Relaxed structures: CuSn with Ag on 5 of 10 Cu sites and Zn on 1 of 10 Sn sites

The cell and atoms relaxed within their starting symmetry. The learned potential PET-MAD chose the sites of any additives.

The crystal (Ag5Cu5Sn9Zn), relaxed in r2SCAN:
20
Lattice="6.8055 -0.0116 0.1607 -0.0128 7.2332 0.0029 0.1387 -3.6132 8.2709" pbc="T T T"
Ag 0.004 7.179 0.013
Cu 3.387 3.601 0.093
Sn 4.275 6.007 0.87
Sn 1.186 4.767 1.017
Cu 2.083 0.005 1.704
Ag 5.282 3.484 1.919
Zn 2.741 2.425 2.279
Sn 6.75 1.209 2.783
Cu 0.72 3.65 3.321
Ag 4.133 0.276 3.35
Sn 1.696 -1.195 4.059
Sn 5.306 4.868 4.386
Ag 2.873 3.529 4.872
Cu 6.216 -0.017 5.113
Sn 0.318 2.434 5.65
Sn 4.001 1.193 6.029
Ag 1.465 -0.026 6.668
Cu 4.883 3.597 6.735
Sn 5.75 -1.216 7.505
Sn 2.7 -2.45 7.63
